Relaxed surfaces of Mg5Ga2Ag4 (Pbam)

Miller indices refer to the conventional cell with roughly a = 17.3 Å, b = 7.2 Å, c = 3.1 Å. A slab's termination, or an adsorbate's site, needn't be the most stable one. Unless it was free, the lattice is the bulk crystal's, which may come from another functional.

A (100) slab (8 Ag, 4 Ga and 10 Mg atoms), relaxed in r2SCAN:
22
Lattice="3.1806 0 0 0 7.3592 0 0 0 29.8021" pbc="T T F"
Ga 1.59 3.262 6.992
Mg 0 5.681 7.251
Ag 1.59 0.666 8.214
Mg 0 2.842 9.304
Ag 1.59 5.282 9.525
Mg 0 0.056 10.688
Ag 1.59 2.196 11.673
Mg 0 4.612 11.806
Ag 1.59 6.635 13.224
Mg 0 1.605 13.944
Ga 1.59 3.953 13.992
Ga 1.59 0.274 15.81
Mg 0 5.285 15.858
Ag 1.59 2.956 16.578
Mg 0 0.933 17.996
Ag 1.59 5.876 18.129
Mg 0 3.735 19.114
Ag 1.59 1.603 20.277
Mg 0 6.521 20.498
Ag 1.59 4.345 21.588
Mg 0 2.002 22.551
Ga 1.59 6.941 22.81

A (010) slab (16 Ag, 8 Ga and 20 Mg atoms), relaxed in r2SCAN with the first 22 atoms held:
44
Lattice="3.1806 0 0 0 17.1321 0 0 0 29.6305" pbc="T T F"
Ag 1.59 2.595 11.392
Mg 0 9.761 11.581
Ag 1.59 7.435 12.214
Mg 0 13.714 12.24
Mg 0 5.148 12.76
Ag 1.59 16.001 12.786
Mg 0 1.195 13.419
Ag 1.59 11.162 13.608
Ga 1.59 3.348 14.12
Mg 0 8.566 14.34
Ga 1.59 13.784 14.559
Ag 1.59 5.971 15.071
Mg 0 15.937 15.261
Ag 1.59 1.131 15.893
Mg 0 11.984 15.919
Mg 0 3.418 16.44
Ag 1.59 9.697 16.466
Mg 0 7.371 17.098
Ag 1.59 14.537 17.288
Ga 1.59 5.218 17.8
Mg 0 0 18.019
Ga 1.59 11.914 18.239
Ga 1.59 13.435 7.806
Mg 0 15.773 7.787
Mg 0 11.153 7.93
Ag 1.59 0.857 8.447
Mg 0 3.087 9.027
Ag 1.59 9.396 9.302
Mg 0 7.176 9.66
Ag 1.59 14.831 10.124
Ga 1.59 5.048 10.281
Ga 1.59 12.04 10.396
Mg 0 0.09 10.651
Ag 1.59 2.505 18.763
Mg 0 9.699 18.92
Ag 1.59 7.331 19.534
Mg 0 13.588 19.893
Ag 1.59 15.96 20.02
Mg 0 4.757 20.058
Mg 0 1.112 20.903
Ag 1.59 10.911 20.863
Mg 0 8.473 21.738
Ga 1.59 3.24 21.841
Ag 1.59 5.974 22.056

A (401) slab (40 Ag, 20 Ga and 50 Mg atoms), relaxed in r2SCAN:
110
Lattice="7.3592 0 0 0 21.3395 0 0 0 26.0523" pbc="T T F"
Mg 2.839 0.877 7.3
Mg 0.841 11.547 7.3
Mg 1.979 6.715 7.425
Ga 0.283 8.861 7.373
Mg 1.701 17.385 7.425
Ga 3.396 19.531 7.373
Ag 2.126 3.694 7.643
Ag 1.553 14.363 7.643
Mg 0.028 1.858 7.978
Ga 4.209 5.329 7.963
Ag 2.89 9.686 7.966
Mg 3.652 12.528 7.978
Ga 6.83 15.998 7.963
Ag 0.79 20.355 7.966
Mg 5.087 7.888 8.107
Mg 5.951 18.557 8.107
Ag 6.83 4.754 8.389
Ag 4.209 15.424 8.389
Ag 5.738 10.596 8.494
Ag 5.301 21.265 8.494
Mg 4.671 2.772 8.695
Mg 6.367 13.442 8.695
Ga 0.173 7.145 9.5
Ga 3.507 17.815 9.5
Ag 2.16 1.899 9.941
Ag 1.52 12.569 9.941
Mg 0.885 9.775 9.952
Mg 2.794 20.444 9.952
Mg 1.885 4.941 10.082
Mg 1.794 15.61 10.082
Ag 2.992 7.734 10.222
Ag 0.688 18.403 10.222
Mg 0.038 0.056 10.573
Mg 3.641 10.726 10.573
Mg 5.259 5.886 10.72
Mg 5.779 16.556 10.72
Ag 6.689 3.026 10.791
Ag 4.349 13.696 10.791
Ag 5.738 8.732 10.957
Ag 5.301 19.401 10.957
Mg 4.685 0.892 11.218
Mg 6.353 11.561 11.218
Ga 3.956 3.509 11.298
Ga 7.082 14.179 11.298
Ga 0.236 5.075 12.349
Mg 0.899 7.778 12.272
Ga 3.444 15.744 12.349
Mg 2.781 18.447 12.272
Mg 1.577 2.676 12.498
Mg 2.102 13.346 12.498
Ag 1.56 10.602 12.613
Ag 2.119 21.272 12.613
Ag 3.007 5.796 12.69
Ag 0.673 16.465 12.69
Mg 3.68 8.773 13.026
Mg 0 19.443 13.026
Ag 6.686 1.082 13.363
Ag 5.799 6.945 13.44
Ag 4.352 11.751 13.363
Ag 5.24 17.614 13.44
Mg 5.257 4.201 13.554
Mg 5.782 14.871 13.554
Ga 3.916 1.802 13.704
Ga 7.123 12.472 13.704
Mg 6.46 9.769 13.78
Mg 4.579 20.439 13.78
Ga 0.277 3.368 14.754
Mg 1.006 5.985 14.835
Ga 3.403 14.038 14.754
Mg 2.674 16.655 14.835
Ag 1.622 8.815 15.095
Ag 2.058 19.485 15.095
Mg 1.58 0.991 15.332
Ag 3.01 3.851 15.261
Mg 2.1 11.661 15.332
Ag 0.67 14.521 15.261
Mg 3.718 6.821 15.479
Mg 7.321 17.491 15.479
Ag 4.368 9.813 15.83
Ag 6.671 20.483 15.83
Mg 5.565 1.937 15.97
Mg 5.474 12.606 15.97
Ag 5.84 4.978 16.111
Mg 6.474 7.772 16.1
Ag 5.199 15.647 16.111
Mg 4.565 18.442 16.1
Ga 7.186 10.402 16.553
Ga 3.852 21.071 16.553
Mg 0.992 4.105 17.357
Mg 2.688 14.774 17.357
Ag 1.621 6.951 17.558
Ag 2.058 17.621 17.558
Ag 3.15 2.123 17.663
Ag 0.53 12.793 17.663
Mg 2.272 9.659 17.946
Mg 1.408 20.329 17.946
Ga 0.529 1.548 18.09
Mg 3.707 5.019 18.074
Ag 4.469 7.861 18.086
Ga 3.151 12.218 18.09
Mg 7.331 15.688 18.074
Ag 6.57 18.531 18.086
Ag 5.806 3.184 18.409
Ag 5.233 13.853 18.409
Mg 5.659 0.162 18.627
Mg 5.38 10.832 18.627
Ga 7.076 8.685 18.68
Ga 3.963 19.355 18.68
Mg 6.519 6 18.752
Mg 4.52 16.669 18.752

A (110) slab (16 Ag, 8 Ga and 20 Mg atoms), relaxed in r2SCAN:
44
Lattice="3.1806 0 0 0 18.6458 0 0 0 27.1749" pbc="T T F"
Mg 0 6.547 7.246
Mg 0 17.995 7.615
Ga 1.59 1.733 7.768
Ga 1.59 10.917 7.819
Ag 1.59 15.644 7.889
Mg 0 13.243 8.006
Ag 1.59 4.434 8.348
Ag 1.59 8.372 8.724
Mg 0 2.739 9.995
Ag 1.59 18.425 9.971
Mg 0 10.386 10.118
Mg 0 6.178 10.227
Mg 0 15.665 10.187
Ag 1.59 13.088 10.501
Ag 1.59 8.307 11.621
Ga 1.59 1.571 12.025
Ag 1.59 4.283 12.015
Mg 0 17.939 12.313
Ga 1.59 11.003 12.36
Ag 1.59 15.527 12.552
Mg 0 13.213 12.984
Mg 0 6.421 13.227
Mg 0 9.32 13.947
Mg 0 2.529 14.191
Ag 1.59 0.214 14.623
Ga 1.59 4.738 14.815
Mg 0 16.448 14.862
Ga 1.59 14.171 15.15
Ag 1.59 11.459 15.16
Ag 1.59 7.434 15.554
Ag 1.59 2.653 16.674
Mg 0 9.563 16.948
Mg 0 0.077 16.988
Mg 0 5.356 17.057
Mg 0 13.002 17.18
Ag 1.59 15.962 17.204
Ag 1.59 7.37 18.451
Ag 1.59 11.307 18.827
Mg 0 2.499 19.169
Ag 1.59 0.098 19.286
Ga 1.59 4.824 19.356
Ga 1.59 14.008 19.407
Mg 0 16.392 19.56
Mg 0 9.194 19.929

A (310) slab (24 Ag, 12 Ga and 30 Mg atoms), relaxed in r2SCAN with the first 24 atoms held:
66
Lattice="3.1806 0 0 0 27.9451 0 0 0 27.8179" pbc="T T F"
Ag 1.59 0.986 11.595
Ag 1.59 4.828 11.712
Ag 1.59 12.959 11.896
Mg 0 15.419 12.033
Mg 0 23.13 12.177
Ag 1.59 7.983 12.307
Mg 0 27.098 13.066
Mg 0 2.902 13.162
Ga 1.59 10.6 13.386
Ag 1.59 17.413 13.499
Ga 1.59 24.919 13.655
Mg 0 5.814 13.909
Mg 0 19.787 13.909
Ga 1.59 14.654 14.163
Ag 1.59 22.16 14.319
Ga 1.59 1.028 14.432
Mg 0 8.726 14.656
Mg 0 12.476 14.752
Ag 1.59 3.645 15.511
Mg 0 16.443 15.641
Mg 0 24.154 15.785
Ag 1.59 26.614 15.922
Ag 1.59 6.8 16.106
Ag 1.59 10.642 16.223
Mg 0 9.572 7.479
Ag 1.59 27.085 7.452
Ag 1.59 7.133 7.684
Mg 0 16.776 7.691
Ag 1.59 1.893 8.138
Ga 1.59 4.596 8.258
Mg 0 24.983 8.388
Ga 1.59 18.844 8.648
Ag 1.59 11.509 8.907
Mg 0 21.03 9.193
Mg 0 13.777 9.404
Mg 0 27.841 9.588
Ga 1.59 8.805 9.733
Ag 1.59 16.187 9.849
Ga 1.59 23.218 9.796
Mg 0 3.038 10.141
Mg 0 6.456 10.08
Ag 1.59 25.712 10.999
Mg 0 10.687 11.094
Mg 0 18.345 11.093
Ag 1.59 20.768 11.65
Ag 1.59 18.805 16.168
Mg 0 0.941 16.724
Mg 0 21.228 16.725
Ag 1.59 13.861 16.819
Mg 0 5.172 17.738
Mg 0 8.59 17.677
Ga 1.59 16.355 18.022
Ag 1.59 23.386 17.969
Ga 1.59 2.823 18.085
Mg 0 11.733 18.23
Mg 0 25.796 18.414
Mg 0 18.543 18.625
Ag 1.59 0.119 18.91
Ga 1.59 20.729 19.17
Mg 0 14.59 19.429
Ga 1.59 7.032 19.56
Ag 1.59 9.735 19.68
Ag 1.59 4.495 20.134
Mg 0 22.797 20.127
Mg 0 2.056 20.339
Ag 1.59 12.488 20.366

A (120) slab (24 Ag, 12 Ga and 30 Mg atoms), relaxed in r2SCAN with the first 24 atoms held:
66
Lattice="3.1806 0 0 0 35.0457 0 0 0 24.8244" pbc="T T F"
Ag 1.59 23.514 10.429
Ag 1.59 32.354 10.798
Ag 1.59 7.595 10.925
Mg 0 0 10.968
Ag 1.59 27.451 11.01
Ag 1.59 2.691 11.138
Ag 1.59 11.532 11.506
Mg 0 5.474 11.94
Ga 1.59 14.296 11.885
Mg 0 16.547 12.119
Mg 0 25.308 12.117
Ag 1.59 18.955 12.249
Mg 0 21.306 12.303
Ga 1.59 29.99 12.278
Mg 0 9.148 12.767
Mg 0 32.036 13.23
Ga 1.59 23.351 13.255
Ag 1.59 34.386 13.284
Mg 0 1.748 13.414
Mg 0 28.033 13.416
Ga 1.59 4 13.648
Mg 0 12.821 13.593
Ag 1.59 6.764 14.027
Ag 1.59 15.604 14.395
Mg 0 16.67 7.341
Ag 1.59 14.256 7.493
Ag 1.59 9.066 7.619
Ag 1.59 19.118 7.63
Mg 0 21.606 7.702
Ag 1.59 23.94 7.66
Ga 1.59 30.921 7.889
Ga 1.59 11.66 8.035
Ag 1.59 28.26 8.268
Mg 0 33.154 8.403
Mg 0 6.932 8.474
Ag 1.59 0.442 8.709
Mg 0 2.747 8.735
Mg 0 25.89 9.034
Ga 1.59 4.93 9.529
Mg 0 13.377 9.722
Ag 1.59 16.023 9.745
Mg 0 9.872 9.787
Mg 0 18.499 9.858
Ga 1.59 20.847 9.96
Mg 0 29.863 9.982
Ag 1.59 25.826 14.491
Ag 1.59 10.629 14.618
Mg 0 18.405 14.565
Ag 1.59 20.959 14.763
Ag 1.59 29.704 15.03
Mg 0 23.444 15.59
Ga 1.59 32.547 15.641
Ag 1.59 2.047 15.709
Mg 0 8.508 15.813
Mg 0 34.797 15.851
Mg 0 4.376 16.063
Ga 1.59 13.538 16.093
Mg 0 27.466 16.411
Ga 1.59 6.494 16.826
Mg 0 11.451 16.792
Mg 0 15.761 16.799
Ag 1.59 18.053 16.839
Mg 0 30.742 17.006
Mg 0 20.369 17.178
Ag 1.59 25.176 17.258
Ga 1.59 22.58 17.802

A (210) slab (16 Ag, 8 Ga and 20 Mg atoms), relaxed in r2SCAN with the first 18 atoms held:
44
Lattice="3.1806 0 0 0 22.5863 0 0 0 26.8829" pbc="T T F"
Mg 0 1.563 11.118
Ag 1.59 18.318 11.312
Mg 0 8.895 11.753
Ag 1.59 22.059 12.194
Mg 0 16.227 12.387
Ga 1.59 13.975 12.529
Ag 1.59 11.139 12.628
Mg 0 5.273 12.782
Mg 0 19.882 13.23
Ag 1.59 2.445 13.407
Ag 1.59 7.403 13.999
Ga 1.59 17.792 14.101
Mg 0 0 14.544
Mg 0 12.8 14.463
Mg 0 9.786 14.624
Ga 1.59 4.794 14.987
Ag 1.59 15.183 15.089
Ag 1.59 20.141 15.68
Mg 0 21.496 7.16
Ag 1.59 19.442 8.213
Ag 1.59 2.591 8.695
Mg 0 5.017 8.813
Mg 0 8.212 8.791
Mg 0 17.274 9.098
Ga 1.59 0.024 9.185
Ag 1.59 10.299 9.823
Ag 1.59 15.208 10.186
Mg 0 20.521 10.284
Mg 0 12.634 10.462
Ag 1.59 6.671 10.7
Ga 1.59 3.903 10.957
Mg 0 2.66 15.877
Mg 0 17.599 16.345
Ag 1.59 11.458 16.436
Mg 0 6.504 16.669
Ga 1.59 8.79 16.765
Ag 1.59 0.479 16.889
Mg 0 13.742 17.328
Ag 1.59 4.233 17.653
Ag 1.59 15.991 17.982
Mg 0 20.912 18.071
Ga 1.59 18.611 18.518
Mg 0 2.267 18.963
Ga 1.59 0.065 19.674

A (320) slab (32 Ag, 16 Ga and 40 Mg atoms), relaxed in r2SCAN with the first 35 atoms held:
88
Lattice="3.1806 0 0 0 40.761 0 0 0 27.8815" pbc="T T F"
Ga 1.59 4.268 11.398
Ag 1.59 7.091 11.688
Ag 1.59 25.796 11.79
Ag 1.59 40.56 12.009
Ag 1.59 15.809 12.107
Mg 0 12.923 12.339
Ga 1.59 23.076 12.412
Mg 0 28.071 12.736
Mg 0 38.262 12.738
Mg 0 9.194 12.863
Mg 0 20.887 12.988
Mg 0 31.078 12.989
Ga 1.59 36.073 13.314
Mg 0 5.465 13.386
Ag 1.59 2.578 13.618
Ag 1.59 18.588 13.716
Ag 1.59 33.353 13.935
Ag 1.59 11.296 14.037
Ga 1.59 14.12 14.327
Mg 0 24.391 14.323
Mg 0 0 14.409
Mg 0 16.37 14.495
Ga 1.59 26.641 14.492
Ag 1.59 29.465 14.781
Ag 1.59 7.408 14.883
Ag 1.59 22.173 15.102
Ag 1.59 38.183 15.2
Mg 0 35.296 15.432
Ga 1.59 4.688 15.505
Mg 0 9.683 15.829
Mg 0 19.874 15.831
Mg 0 31.567 15.956
Mg 0 2.499 16.081
Mg 0 12.69 16.082
Ga 1.59 17.685 16.407
Mg 0 40.446 6.787
Ag 1.59 38.407 7.804
Ga 1.59 22.66 7.976
Mg 0 20.313 8.287
Mg 0 36.132 8.287
Ga 1.59 0.791 8.82
Ag 1.59 25.286 8.784
Ag 1.59 3.403 8.944
Ag 1.59 18.103 9.097
Ag 1.59 33.945 9.066
Mg 0 31.405 9.167
Mg 0 5.77 9.526
Mg 0 15.744 9.559
Mg 0 27.473 9.724
Mg 0 8.879 9.891
Mg 0 39.421 9.914
Ga 1.59 13.484 10.032
Mg 0 23.494 10.198
Ag 1.59 20.904 10.596
Ag 1.59 37.068 10.576
Ag 1.59 29.667 10.814
Ag 1.59 10.948 11.005
Mg 0 1.921 11.067
Ga 1.59 32.464 11.258
Mg 0 18.279 11.381
Mg 0 34.778 11.356
Mg 0 27.682 16.59
Ag 1.59 24.987 16.742
Ag 1.59 0.289 16.854
Ag 1.59 15.068 16.999
Ag 1.59 33.651 17.285
Mg 0 6.15 17.427
Mg 0 22.509 17.437
Ga 1.59 36.508 17.356
Mg 0 38.875 17.625
Ga 1.59 8.419 17.805
Ag 1.59 29.791 17.785
Ag 1.59 11.132 17.879
Ag 1.59 3.753 18.073
Ag 1.59 19.926 18.219
Mg 0 17.374 18.64
Ga 1.59 27.348 18.926
Mg 0 31.862 18.926
Mg 0 13.383 19.025
Mg 0 1.612 19.085
Mg 0 25.059 19.277
Mg 0 35.105 19.268
Ag 1.59 22.693 19.737
Ag 1.59 37.561 19.739
Ga 1.59 40.16 19.783
Ag 1.59 15.552 20.018
Mg 0 20.484 20.553
Ga 1.59 18.141 20.89
